Relaxed point defects in Bi2Sn2O7 (Cc)

Each is one defect in a periodic cell, named by the atoms that it adds and removes. Nearby atoms may have rearranged, and its site needn't be the most stable one. Unless it was free, the lattice is the bulk crystal's, which may come from another functional.

O in place of one Bi atom (Bi23O85Sn24, charge +2, atomic moments summing to 0.9 μB), loosely relaxed in r2SCAN:
132
Lattice="6.6002 11.3448 -0.0012 6.6002 -11.3448 -0.0012 -4.5139 0 -12.3813" pbc="T T T"
Sn -1.22 -5.627 -12.367
Bi 2.399 -3.935 -12.36
Sn -1.012 1.988 -12.358
Sn 5.293 -1.875 -12.291
O 3.389 -6.022 -12.075
O 3.382 1.615 -12.06
O 3.279 -1.59 -11.956
O -3.132 2.094 -12.013
O 3.354 5.98 -12.033
O -0.559 -3.75 -11.861
O 3.419 8.985 -11.852
O 5.88 0.019 -11.824
O -0.613 3.855 -11.801
O 5.755 2.254 -10.476
O 1.589 7.72 -10.467
O 1.719 -7.471 -10.416
O 5.738 -5.324 -10.438
O -0.89 -1.533 -10.437
O 1.667 0.206 -10.401
O -1.019 1.498 -10.385
O 5.57 5.305 -10.357
O 5.554 -2.234 -10.3
O 2.263 -3.84 -9.992
O 2.25 3.744 -9.973
O 8.611 -0.041 -9.835
Bi 6.47 0.322 -9.651
Bi -0.136 -3.486 -9.53
Bi -0.139 4.101 -9.496
Bi 2.892 9.282 -9.501
Sn 6.548 3.787 -9.358
Sn 6.504 -3.779 -9.299
Sn -0.072 0.01 -9.331
Bi 3.422 -2.082 -9.156
Bi 3.424 -9.687 -9.108
Bi 2.907 1.785 -9.112
Bi 3.462 5.472 -9.073
Bi 2.966 -5.79 -9.038
O 4.626 -0.009 -8.5
O 4.452 7.651 -8.473
O 4.453 -7.633 -8.44
O 0.8 -1.598 -8.353
O 4.718 -3.755 -8.27
O 7.338 2.173 -8.319
O 0.725 5.955 -8.289
O 0.923 -6.162 -8.204
O 7.574 -2.406 -8.211
O -1.825 0.111 -8.243
O 0.911 1.419 -8.175
O 4.788 3.869 -8.249
O 2.938 -5.255 -6.762
O 3.04 -2.291 -6.837
O 9.599 1.448 -6.808
O 2.983 2.279 -6.774
O 2.973 5.208 -6.819
O 0.29 -3.802 -6.647
O 9.682 -1.604 -6.602
O 6.961 -0.04 -6.566
O 0.301 3.735 -6.583
Sn 1.089 -1.917 -6.327
Sn 7.64 1.893 -6.297
Sn 1.029 5.645 -6.27
Bi 4.614 7.844 -6.263
Bi 4.702 -7.629 -6.174
Sn 4.342 -3.811 -6.213
Sn 7.682 -1.943 -6.201
Bi 4.756 -0.054 -6.213
Sn 4.349 3.75 -6.206
Sn 7.587 5.647 -6.177
Sn 4.354 11.318 -6.191
Sn 1.053 1.852 -6.144
O -0.911 -1.567 -5.964
O 5.614 -5.401 -5.834
O 5.635 -2.23 -5.846
O -0.991 1.558 -5.766
O 5.637 2.156 -5.827
O 1.64 -0.043 -5.654
O 8.253 3.756 -5.663
O 5.629 5.275 -5.699
O 8.208 -3.842 -5.638
O 1.498 -2.258 -4.323
O 8.031 1.549 -4.272
O 7.955 -6.034 -4.232
O 3.937 -3.935 -4.203
O 7.795 -1.546 -4.152
O 3.916 3.601 -4.207
O 10.587 -0.263 -4.135
O 1.227 2.241 -4.126
O 7.8 6.049 -4.145
O 4.397 0.001 -3.813
O 4.641 7.922 -3.766
O 4.521 -7.628 -3.738
Bi 8.645 -4.086 -3.361
Bi 2.053 -0.331 -3.394
Bi 8.733 3.485 -3.37
Sn 8.756 -0.017 -3.17
Sn 2.179 -3.774 -3.14
Sn 2.177 3.773 -3.119
Bi 5.746 5.846 -3.052
Bi 5.164 -5.529 -3.003
Bi 5.178 2.056 -3.036
Bi 5.679 -9.3 -2.853
Bi 5.661 -1.668 -2.895
Bi 5.059 9.605 -2.705
O -0.061 -0.367 -2.575
O 6.676 3.863 -2.356
O 6.742 -3.834 -2.316
O 2.922 -2.157 -2.067
O 7.016 -0.106 -2.056
O 9.618 1.56 -2.137
O 2.978 5.395 -2.116
O 6.982 7.566 -2.11
O 7.042 -7.701 -2.012
O 3.17 -5.182 -2.014
O 3.248 2.421 -1.975
O 9.688 -1.408 -1.938
O 5.194 -8.951 -0.636
O 5.256 -5.982 -0.573
O 5.09 -1.285 -0.64
O 5.351 1.579 -0.61
O 5.283 6.049 -0.647
O 5.117 8.957 -0.636
O 2.429 0.201 -0.482
O 9.172 3.819 -0.452
O 9.129 -3.77 -0.354
Sn 9.879 1.897 -0.116
Sn 3.329 5.695 -0.105
Sn 6.595 7.557 -0.073
Sn 6.514 -7.512 -0.034
Sn 3.22 -1.923 -0.05
Sn 6.603 0.037 -0.008
O 1.136 0.679 -0.001
Bi 6.963 3.81 -0.024

O in place of one Bi atom (Bi23O85Sn24, charge -2, atomic moments summing to 0.9 μB), loosely relaxed in r2SCAN:
132
Lattice="6.6002 11.3448 -0.0012 6.6002 -11.3448 -0.0012 -4.5139 0 -12.3813" pbc="T T T"
Sn 2.091 -7.508 -12.379
Sn 5.351 -1.868 -12.338
O 3.392 -5.917 -12.062
O 3.374 1.623 -12.058
O 3.372 5.964 -12.05
O -0.527 -3.738 -11.851
O 3.347 -1.547 -11.891
O -0.496 3.822 -11.898
O 3.597 -8.764 -11.794
O 5.824 0.039 -11.779
O 3.526 8.867 -11.759
O -3.813 0.178 -11.366
O 5.743 -5.328 -10.46
O 1.681 -7.409 -10.366
O -0.829 -1.541 -10.424
O 8.525 -0.279 -10.416
O 1.644 0.193 -10.392
O -1 1.494 -10.41
O 5.701 2.268 -10.436
O 5.556 5.319 -10.351
O 1.662 7.6 -10.384
O 5.532 -2.281 -10.32
O 2.195 -3.866 -10.026
O 2.206 3.752 -10
Bi 3.517 -9.567 -9.608
Bi -0.135 -3.523 -9.585
Bi 6.358 0.314 -9.581
Bi -0.146 4.062 -9.602
Bi 2.978 9.163 -9.437
Sn 6.498 -3.785 -9.302
Sn -0.084 -0.006 -9.274
Sn 6.522 3.8 -9.326
Bi 3.406 -2.068 -9.206
Bi 2.926 -5.781 -9.067
Bi 2.895 1.766 -9.13
Bi 3.421 5.465 -9.111
O 4.389 -7.738 -8.706
O 4.374 7.63 -8.626
O 4.436 -0.016 -8.547
O 4.706 -3.755 -8.277
O 0.809 -1.585 -8.294
O -1.875 0.113 -8.294
O 7.263 2.212 -8.263
O 0.66 5.952 -8.27
O 0.886 -6.108 -8.191
O 7.541 -2.392 -8.22
O 0.897 1.451 -8.19
O 4.758 3.887 -8.249
O 2.931 -5.245 -6.768
O 3.03 -2.281 -6.788
O 2.986 2.294 -6.781
O 2.943 5.213 -6.827
O 9.627 -1.576 -6.663
O 0.306 -3.764 -6.553
O 6.929 -0.026 -6.56
O 9.626 1.568 -6.617
O 0.274 3.734 -6.574
Sn 7.593 -5.703 -6.269
Sn 10.893 -0.019 -6.251
Sn 7.633 1.902 -6.273
Bi 4.599 -7.856 -6.241
Sn 4.329 -3.797 -6.232
Sn 1.088 -1.851 -6.241
Sn 7.664 -1.934 -6.208
Sn 4.335 3.77 -6.208
Sn 7.592 5.669 -6.162
Bi 4.658 7.783 -6.186
Bi 4.686 -0.045 -6.146
Sn 1.067 1.858 -6.142
O -0.945 -1.552 -5.92
O 5.624 -2.215 -5.842
O -0.979 1.538 -5.845
O 5.622 2.187 -5.805
O 5.605 5.327 -5.767
O 5.635 -5.303 -5.724
O 8.229 -3.831 -5.656
O 1.679 -0.002 -5.669
O 8.209 3.78 -5.639
O 7.979 -6.009 -4.239
O 3.904 -3.92 -4.22
O 1.397 -2.206 -4.21
O 7.826 -1.541 -4.156
O 10.564 -0.144 -4.21
O 7.955 1.563 -4.211
O 3.92 3.646 -4.215
O 1.196 2.282 -4.139
O 7.786 6.053 -4.142
O 4.43 -7.555 -3.989
O 4.502 7.613 -3.928
O 4.585 0.019 -3.841
Bi 8.726 -4.054 -3.385
Bi 8.739 3.495 -3.359
Bi 5.169 -5.523 -3.195
Sn 8.823 -0.006 -3.169
Sn 2.154 -3.781 -3.14
Sn 2.171 3.785 -3.145
Bi 2.107 -0.276 -3.04
Bi 5.224 2.053 -3.011
Bi 5.682 5.865 -3.02
Bi 5.755 -1.692 -2.903
Bi 5.725 -9.346 -2.805
Bi 5.264 9.612 -2.771
O 6.716 -3.856 -2.361
O 0.051 0.011 -2.381
O 6.712 3.81 -2.32
O 9.631 1.595 -2.116
O 3.197 2.374 -2.054
O 3.008 5.379 -2.124
O 6.985 7.521 -2.077
O 7.063 -7.691 -2.008
O 3.193 -5.201 -2.042
O 2.919 -2.225 -2.042
O 9.79 -1.372 -1.963
O 7.079 -0.12 -2.045
O 2.793 0.038 -0.669
O 5.233 -8.953 -0.581
O 5.275 -1.473 -0.617
O 5.319 1.554 -0.618
O 5.275 6.073 -0.636
O 5.301 -5.977 -0.505
O 5.188 8.98 -0.546
O 9.155 -3.753 -0.436
O 9.196 3.818 -0.441
Bi 6.887 -3.923 -0.051
Sn 3.279 -1.839 -0.052
Sn 3.346 1.903 -0.061
Sn 9.898 1.906 -0.093
Sn 3.326 5.686 -0.111
Sn 3.326 -5.624 -0.009
Sn 6.608 0.026 -0.01
Bi 6.943 3.782 -0.05
Sn 6.604 7.563 -0.032

O in place of one Bi atom (Bi23O85Sn24, charge -4, atomic moments summing to 0.9 μB), loosely relaxed in r2SCAN:
132
Lattice="6.6002 11.3448 -0.0012 6.6002 -11.3448 -0.0012 -4.5139 0 -12.3813" pbc="T T T"
Bi -4.153 0.013 -12.374
Bi 2.505 3.731 -12.368
O 3.41 -5.998 -12.085
O 3.378 -9.136 -11.963
O 3.398 1.549 -11.989
O 3.436 -1.5 -11.878
O -0.637 3.804 -11.868
O 6.038 -0.004 -11.839
O 3.275 5.828 -11.807
O 3.303 9.321 -11.791
O -0.251 -3.779 -11.737
O 5.765 -5.343 -10.458
O 5.803 2.215 -10.453
O 1.698 7.714 -10.453
O 1.728 -7.437 -10.383
O 5.593 -2.312 -10.372
O -0.869 -1.599 -10.436
O 1.656 0.126 -10.42
O -1.023 1.515 -10.376
O 5.546 5.322 -10.364
O 2.24 -3.841 -9.976
O 8.832 0.01 -9.989
O 2.251 3.685 -10.036
Bi -0.137 4.039 -9.59
Bi -0.055 -3.494 -9.481
Bi 6.499 0.302 -9.535
Sn -0.089 -0.018 -9.356
Sn 6.547 3.802 -9.364
Sn 6.57 -3.805 -9.332
Bi 3.512 -2.092 -9.282
Bi 2.952 9.289 -9.27
Bi 2.925 1.704 -9.181
Bi 3.494 5.487 -9.215
Bi 3.449 -9.618 -9.11
Bi 2.966 -5.786 -9.134
O 4.508 -7.552 -8.504
O 4.49 -0.008 -8.523
O 4.44 7.558 -8.512
O 4.79 -3.699 -8.27
O 0.735 -1.573 -8.278
O -1.838 0.083 -8.265
O 7.386 2.221 -8.294
O 4.787 3.852 -8.28
O 0.792 5.944 -8.329
O 0.934 -6.115 -8.225
O 7.549 -2.381 -8.203
O 0.912 1.418 -8.231
O 3.002 -5.28 -6.776
O 3.01 -2.321 -6.835
O 9.595 1.436 -6.826
O 2.992 2.264 -6.801
O 3.022 5.257 -6.826
O 9.644 -1.557 -6.734
O 0.321 -3.804 -6.587
O 6.942 -0.029 -6.636
O 0.342 3.756 -6.594
Sn 1.087 -1.913 -6.255
Sn 7.674 1.896 -6.25
Sn 1.079 5.654 -6.289
Bi 4.736 -7.46 -6.176
Sn 4.342 -3.782 -6.2
Sn 7.691 -1.907 -6.166
Sn -2.247 -0.027 -6.203
Bi 4.723 0.06 -6.222
Sn 1.048 1.852 -6.201
Sn 4.342 3.767 -6.229
Sn 7.644 5.648 -6.195
Bi 4.663 7.629 -6.209
O 5.648 -5.365 -5.988
O 5.642 2.176 -5.959
O -0.945 -1.613 -5.871
O -0.955 1.544 -5.862
O 5.66 -2.223 -5.778
O 5.641 5.341 -5.839
O 8.211 -3.824 -5.655
O 1.669 -0.035 -5.697
O 8.299 3.776 -5.692
O 8.082 -6.056 -4.284
O 7.895 1.546 -4.255
O 3.923 -3.647 -4.199
O 1.382 -2.229 -4.205
O 7.912 -1.567 -4.161
O 10.545 -0.091 -4.218
O 1.25 2.233 -4.198
O 3.988 3.644 -4.243
O 7.977 5.982 -4.204
O 4.409 -7.652 -3.893
O 4.564 0.049 -3.884
O 4.408 7.536 -3.827
Bi 8.552 -4.059 -3.355
Bi 2.12 -0.223 -3.389
Bi 8.88 3.934 -3.339
Sn 8.771 0.048 -3.169
Sn 2.25 3.717 -3.17
Bi 5.385 -2.08 -3.134
Sn 2.219 -3.825 -3.009
Bi 5.646 -9.226 -2.912
Bi 5.462 1.786 -2.865
Bi 5.484 5.79 -2.924
Bi 5.223 9.521 -2.896
O 6.582 -3.877 -2.346
O 3.208 -2.002 -2.277
O 0.143 -0.081 -2.294
O 6.955 3.813 -2.287
O 6.816 7.518 -2.255
O 2.945 -5.656 -2.167
O 7.021 0.095 -2.068
O 9.682 1.622 -2.116
O 3.123 5.306 -2.126
O 7.119 -7.752 -2.035
O 9.784 -1.361 -1.998
O 3.229 2.274 -2.047
O 2.28 -3.743 -0.816
O 5.25 -8.996 -0.619
O 5.271 -1.556 -0.628
O 5.249 1.437 -0.563
O 5.299 6.086 -0.646
O 5.288 9.05 -0.605
O 9.215 -3.774 -0.501
O 5.304 -5.976 -0.35
O 2.575 -0.025 -0.399
O 9.21 3.78 -0.271
Sn 3.272 -5.556 -0.079
Bi 6.62 -4.081 -0.14
Sn 3.295 -2.004 -0.117
Sn 6.613 -0.072 -0.052
Sn 9.906 1.851 -0.098
Sn 3.323 5.71 -0.11
Sn 6.769 7.574 -0.11
Sn 6.612 -7.547 -0.037
Sn 9.895 -1.908 -0.017
Sn 3.299 1.894 -0.028

O in place of one Sn atom (Bi24O85Sn23, charge +2, atomic moments summing to 1.7 μB), loosely relaxed in r2SCAN:
132
Lattice="6.6002 11.3448 -0.0012 6.6002 -11.3448 -0.0012 -4.5139 0 -12.3813" pbc="T T T"
Bi 2.481 -3.767 -12.353
Sn -1.187 -5.667 -12.299
Sn 5.381 -1.825 -12.323
Bi -4.163 -0.075 -12.324
O 3.371 -9.129 -11.999
O 3.388 -5.97 -11.985
O 3.346 -1.548 -12.007
O 3.373 1.562 -11.953
O 3.384 6.029 -12.003
O 3.382 9.162 -12.007
O -0.61 3.778 -11.876
O -0.62 -3.762 -11.8
O 5.954 0.065 -11.784
O -0.797 -1.519 -10.46
O 1.604 0.23 -10.513
O 1.673 -7.452 -10.372
O 5.675 -5.374 -10.389
O -1.018 1.553 -10.352
O 5.665 2.272 -10.379
O 1.747 7.619 -10.356
O 5.593 -2.25 -10.315
O 2.184 3.801 -10.281
O 5.489 5.271 -10.256
O 2.261 -3.809 -9.979
O 8.822 -0.009 -9.962
Bi 2.973 1.735 -9.587
Bi -0.148 4.007 -9.594
Bi -0.07 -3.436 -9.542
Bi 6.431 0.322 -9.453
Sn 6.527 -3.804 -9.35
Sn -0.054 0.043 -9.323
Sn 6.529 3.813 -9.315
Bi 2.95 -5.82 -9.157
Bi 3.176 5.796 -9.187
Bi 3.477 -9.634 -9.128
Bi 3.467 -2.076 -9.073
Bi 2.925 9.411 -9.058
O 4.474 7.59 -8.528
O 4.495 -7.558 -8.44
O 4.431 0.063 -8.45
O 0.806 5.924 -8.357
O 0.83 -1.536 -8.343
O -1.826 0.084 -8.259
O 0.912 -6.156 -8.172
O 4.792 -3.696 -8.221
O 7.527 -2.421 -8.174
O 1.022 1.475 -8.216
O 4.443 3.778 -8.233
O 7.055 2.25 -8.124
O 9.546 1.419 -6.887
O 3.304 2.366 -6.919
O 4.102 3.443 -6.922
O 3.063 5.898 -6.94
O 3.047 -5.346 -6.758
O 3.007 -2.335 -6.808
O 9.563 -1.505 -6.766
O 0.388 -3.795 -6.727
O 6.896 -0.033 -6.733
O 0.421 3.79 -6.611
Sn 1.05 -1.874 -6.313
Sn 1.111 5.738 -6.297
Bi 4.728 7.419 -6.288
Bi 4.742 -7.456 -6.209
Sn 1.101 -5.68 -6.17
Sn 4.345 -3.806 -6.18
Sn 7.618 -1.893 -6.167
Bi 4.725 -0.015 -6.158
Sn 0.947 1.847 -6.19
Sn 7.641 1.857 -6.188
Sn 4.327 11.313 -6.191
O 5.681 -5.37 -5.908
O -0.959 -1.616 -5.949
O -1.029 1.588 -5.852
O 5.575 -2.155 -5.772
O 1.691 0.013 -5.724
O 5.691 5.513 -5.667
O 8.206 3.748 -5.609
O 8.045 -3.749 -5.519
O 5.787 1.787 -5.194
O 8.117 -6.005 -4.304
O 1.391 -2.219 -4.288
O 8.408 1.518 -4.316
O 3.904 -3.976 -4.193
O 7.819 -1.443 -4.177
O 10.659 -0.236 -4.177
O 1.313 2.271 -4.237
O 7.851 6.017 -4.136
O 4.381 7.412 -4.088
O 4.097 3.742 -3.962
O 4.415 -7.563 -3.738
O 4.435 0.127 -3.615
Bi 5.574 5.571 -3.455
Bi 8.767 3.448 -3.366
Bi 8.708 -4.069 -3.346
Bi 2.055 -0.298 -3.311
Sn 2.132 -3.776 -3.106
Sn 8.906 -0.047 -3.124
Bi 5.052 2.051 -3.101
Sn 2.184 3.786 -3.146
Bi 5.146 -5.526 -2.867
Bi 5.768 -1.714 -2.937
Bi 5.284 9.458 -2.868
Bi 5.609 -9.272 -2.843
O 6.571 3.378 -2.621
O 6.684 -3.747 -2.29
O 0.039 -0.157 -2.271
O 7.004 -7.646 -2.08
O 2.971 -2.16 -2.117
O 7.088 -0.068 -2.11
O 9.702 1.56 -2.065
O 3.069 2.256 -2.055
O 2.929 5.396 -2.059
O 6.964 7.606 -2.078
O 9.816 -1.476 -1.981
O 3.183 -5.14 -1.935
O 5.216 1.491 -0.773
O 5.267 -1.482 -0.661
O 5.243 -9.003 -0.594
O 5.253 -6.061 -0.538
O 5.249 9.102 -0.5
O 2.56 0.003 -0.386
O 9.156 3.821 -0.39
O 5.315 6.001 -0.399
O 9.197 -3.746 -0.329
Sn 3.31 -1.904 -0.094
Sn 6.59 0.036 -0.12
Sn 9.881 1.923 -0.051
Bi 6.854 4.047 -0.077
Sn 3.319 5.678 -0.069
Sn 6.589 7.592 -0.054
Sn 6.63 -7.542 -0.01
Sn 3.294 1.896 -0.024

O in place of one Sn atom (Bi24O85Sn23, charge +4), loosely relaxed in r2SCAN:
132
Lattice="6.6002 11.3448 -0.0012 6.6002 -11.3448 -0.0012 -4.5139 0 -12.3813" pbc="T T T"
Bi -4.11 -0.023 -12.368
Bi 2.48 3.656 -12.365
Sn 5.36 5.715 -12.369
Sn 5.41 -1.868 -12.339
Sn -1.222 1.945 -12.329
O 3.424 1.579 -12.156
O 3.338 -9.118 -12.061
O 3.368 -1.548 -11.993
O 3.356 5.981 -11.973
O 3.386 9.161 -12.032
O 3.378 -5.977 -11.948
O -0.636 -3.733 -11.851
O 6.013 0.029 -11.827
O -0.651 3.829 -11.788
O 1.7 -7.376 -10.451
O -0.852 -1.525 -10.453
O 5.902 2.286 -10.508
O 5.69 -5.361 -10.418
O 1.734 0.242 -10.369
O 5.584 5.328 -10.353
O 1.66 7.678 -10.392
O 5.539 -2.313 -10.339
O -1.112 1.54 -10.325
O 2.253 -3.741 -10.096
O 8.741 -0.007 -10.043
O 2.552 3.425 -9.909
Bi -0.148 -3.474 -9.595
Bi 6.491 0.368 -9.559
Bi -0.193 4.006 -9.566
Bi 2.983 -5.813 -9.477
Sn 6.505 -3.839 -9.323
Sn -0.098 0.02 -9.345
Sn 6.598 3.83 -9.318
Bi 3.545 5.449 -9.156
Bi 2.868 9.239 -9.193
Bi 3.437 -9.64 -9.081
Bi 3.458 -2.141 -9.114
Bi 2.682 1.659 -8.894
O 4.242 0.289 -8.625
O 4.508 -7.536 -8.457
O 4.422 7.51 -8.52
O 0.815 -1.528 -8.338
O 0.725 1.601 -8.298
O 7.416 2.209 -8.31
O 0.683 5.851 -8.259
O 1.039 -6.09 -8.237
O 4.775 -3.735 -8.215
O 7.509 -2.45 -8.195
O -1.816 0.133 -8.195
O 4.907 3.994 -8.199
O 2.98 -2.444 -6.858
O 3.247 2.151 -6.885
O 2.948 5.127 -6.851
O 9.557 -1.594 -6.808
O 9.657 1.455 -6.767
O 6.906 -0.026 -6.665
O 3.077 -5.372 -6.558
O 0.324 -3.8 -6.644
Sn 1.077 -1.884 -6.335
Sn 7.67 1.84 -6.285
Sn 1.091 5.723 -6.27
Bi 4.244 -7.224 -6.19
Sn 4.382 -3.784 -6.17
Sn 7.602 -1.91 -6.202
Bi 4.462 0.338 -6.218
Sn 4.384 3.787 -6.202
Sn 7.642 5.651 -6.198
Bi 4.734 7.595 -6.217
Sn 4.246 11.189 -6.233
O 0.171 2.129 -6.021
O 0.032 3.478 -6.022
O 5.659 -5.466 -5.879
O -0.949 -1.599 -5.925
O 5.686 2.209 -5.808
O 5.632 5.368 -5.764
O 1.886 -0.109 -5.703
O 8.337 3.745 -5.731
O 8.269 -3.801 -5.647
O 5.674 -2.312 -5.645
O -0.927 1.594 -5.434
O 8.053 -6.083 -4.306
O 1.27 -2.22 -4.264
O 8.04 1.547 -4.262
O 3.951 -3.883 -4.172
O 7.825 -1.516 -4.175
O 10.554 -0.169 -4.237
O 3.952 3.57 -4.218
O 7.797 6.078 -4.171
O 4.463 -7.601 -3.838
O 4.039 0.209 -3.814
O 4.473 7.573 -3.79
O 1.36 1.931 -3.702
Bi 2.005 -0.217 -3.603
Bi 8.749 -4.117 -3.352
Bi 8.744 3.411 -3.277
Sn 2.169 -3.73 -3.163
Bi 5.751 -1.76 -3.164
Sn 8.796 -0.017 -3.145
Sn 2.231 3.737 -3.133
Bi 5.797 -9.244 -2.95
Bi 5.173 -5.536 -2.883
Bi 5.207 2.013 -2.853
Bi 5.748 5.845 -2.947
Bi 5.183 9.501 -2.883
O 6.624 -3.656 -2.422
O 0.266 -0.068 -2.391
O 2.897 -2.018 -2.185
O 6.68 3.668 -2.209
O 6.983 -7.529 -2.145
O 7.009 -0.083 -2.1
O 9.64 1.59 -2.144
O 2.934 5.385 -2.105
O 7.007 7.497 -2.067
O 3.17 -5.115 -1.988
O 9.781 -1.412 -1.991
O 3.328 2.546 -1.887
O 5.302 -9.057 -0.718
O 5.206 -6.084 -0.611
O 5.308 -1.534 -0.56
O 5.23 6.108 -0.627
O 5.251 9.059 -0.581
O 5.264 1.518 -0.51
O 9.185 3.796 -0.458
O 9.143 -3.736 -0.438
O 2.593 0.055 -0.356
Sn 6.61 -7.522 -0.077
Bi 6.907 -3.564 -0.063
Sn 3.317 -1.856 -0.135
Sn 6.612 0.024 -0.056
Sn 9.949 1.884 -0.117
Sn 3.288 5.697 -0.098
Sn 6.6 7.557 -0.017

O in place of one Sn atom (Bi24O85Sn23, charge -2), loosely relaxed in r2SCAN:
132
Lattice="6.6002 11.3448 -0.0012 6.6002 -11.3448 -0.0012 -4.5139 0 -12.3813" pbc="T T T"
Sn -1.223 -5.639 -12.37
Bi 2.461 -3.721 -12.381
O 3.361 -5.935 -12.059
O 3.386 -1.563 -12.084
O 3.406 1.571 -12.131
O 3.394 9.175 -12.068
O 3.397 -9.072 -11.986
O 3.369 6.02 -12.033
O -0.626 -3.729 -11.902
O 6.032 0.018 -11.888
O -0.625 3.811 -11.903
O 5.695 -5.337 -10.474
O -0.862 -1.535 -10.471
O 5.823 2.207 -10.485
O 1.645 -7.404 -10.379
O 5.507 -2.279 -10.362
O 1.71 0.002 -10.403
O -1.074 1.465 -10.409
O 5.676 5.423 -10.363
O 1.642 7.726 -10.412
O 2.304 -3.779 -9.986
O 8.891 -0.039 -10.019
O 2.121 3.823 -10.017
Bi -0.154 -3.49 -9.597
Bi -0.137 4.069 -9.569
Sn 6.475 -3.789 -9.366
Sn -0.022 0.007 -9.354
Bi 6.499 0.327 -9.439
Sn 6.446 3.801 -9.335
Bi 3.53 -9.65 -9.24
Bi 3.431 5.515 -9.21
Bi 2.896 -5.826 -9.092
Bi 3.401 -2.048 -9.085
Bi 2.912 9.316 -9.113
Bi 3.094 1.937 -8.956
O 4.435 -7.537 -8.465
O 4.514 0.122 -8.497
O 4.572 3.781 -8.524
O 4.528 7.654 -8.506
O 0.696 -1.613 -8.263
O -1.819 0.079 -8.274
O 0.579 5.919 -8.336
O 4.737 -3.689 -8.24
O 7.516 -2.465 -8.179
O 0.864 1.485 -8.241
O 7.178 2.213 -8.222
O 0.848 -6.17 -8.143
O 2.989 5.776 -7.044
O 2.9 -2.431 -6.805
O 9.569 -1.528 -6.781
O 6.931 -0.078 -6.805
O 9.577 1.464 -6.805
O 3.042 1.951 -6.759
O 2.976 -5.344 -6.736
O 0.427 3.758 -6.575
O 0.175 -3.909 -6.521
Sn 0.954 -1.984 -6.255
Sn 1.092 5.722 -6.339
Bi 4.409 7.463 -6.257
Bi 4.8 -7.563 -6.207
Sn 4.339 -3.826 -6.201
Sn 7.582 -1.907 -6.183
Sn -2.27 -0.013 -6.243
Bi 4.546 0.189 -6.189
Sn 1.078 1.796 -6.204
Sn 7.619 1.801 -6.247
Sn 7.627 5.626 -6.146
O 5.677 -5.389 -5.857
O -1.003 -1.572 -5.758
O -0.96 1.566 -5.826
O 5.613 -2.293 -5.712
O 8.21 -3.757 -5.576
O 1.567 -0.114 -5.622
O 8.077 3.723 -5.619
O 4.574 4.199 -5.524
O 5.435 5.387 -5.522
O 5.733 1.825 -5.444
O 1.552 5.324 -4.33
O 3.913 -3.993 -4.208
O 1.354 -2.293 -4.235
O 7.776 -1.421 -4.184
O 10.525 -0.168 -4.231
O 8.119 1.563 -4.222
O 1.34 2.237 -4.198
O 4.259 3.846 -4.14
O 7.825 5.988 -4.138
O 4.517 -7.518 -3.818
O 4.381 0.011 -3.764
O 4.414 7.563 -3.783
Bi 2.098 -0.307 -3.351
Bi 8.733 3.55 -3.392
Bi 8.741 -4.072 -3.319
Sn 2.22 3.776 -3.185
Sn 2.176 -3.812 -3.135
Sn 8.807 0.006 -3.104
Bi 5.37 1.949 -3.125
Bi 5.187 9.599 -3.138
Bi 5.71 -1.717 -3.025
Bi 5.691 -9.264 -2.894
Bi 5.195 -5.546 -2.918
Bi 5.68 5.859 -2.862
O 6.692 -3.761 -2.274
O 0.049 -0.016 -2.299
O 6.783 3.772 -2.298
O 7.064 -7.634 -2.085
O 3.008 -2.221 -2.128
O 7.001 -0.041 -2.085
O 9.723 1.575 -2.113
O 3.287 2.404 -2.123
O 3.008 5.367 -2.12
O 7.027 7.483 -2.052
O 3.167 -5.247 -2.021
O 9.796 -1.454 -2.046
O 5.265 -1.473 -0.653
O 5.291 -9.007 -0.645
O 5.231 -6.079 -0.603
O 5.218 6.145 -0.603
O 2.555 0.037 -0.51
O 5.277 1.541 -0.491
O 5.309 9.135 -0.524
O 9.186 -3.75 -0.444
O 9.192 3.786 -0.333
Sn 3.32 -1.856 -0.125
Sn 3.303 1.927 -0.069
Sn 9.946 1.872 -0.096
Sn 3.28 5.671 -0.099
Sn 6.615 -7.524 -0.011
Sn 9.939 -1.854 -0.003
Bi 0.279 -0.144 -0.029
Sn 6.58 0.01 -0.012
Bi 6.944 3.628 -0.02
Sn 6.604 7.585 -0.016
